Relaxed structures: R3m InSe(0001) on R-3m Bi2Se3(0001)

1 cell of InSe(0001) on 1 of Bi2Se3(0001), with [11-20] along [1-210]; the film is strained by +3.1% and +3.1% in the plane and −2.1% along its normal. The learned potential PET-MAD placed the film on the substrate, for up to three pairs of terminations. DFT then relaxed up to 6 Å on each side of the interface, with the rest of the substrate held and the rest of the film rigid, and the same atoms of each slab alone.

The strained slab of R3m InSe(0001) alone (6 In and 6 Se atoms), relaxed in r2SCAN+rVV10:
12
Lattice="4.1476 0 0 -2.0738 3.5919 0 0 0 35.84" pbc="T T F"
Se 2.103 1.163 7.057
In -2.045 3.559 8.26
In 2.097 3.55 11.059
Se 2.096 1.156 12.256
Se 0.022 2.356 15.317
In 2.096 1.158 16.52
In 2.097 1.156 19.314
Se 0.023 2.353 20.516
Se -2.052 3.553 23.576
In 0.022 2.356 24.779
In 0.027 2.364 27.58
Se -2.046 3.56 28.783
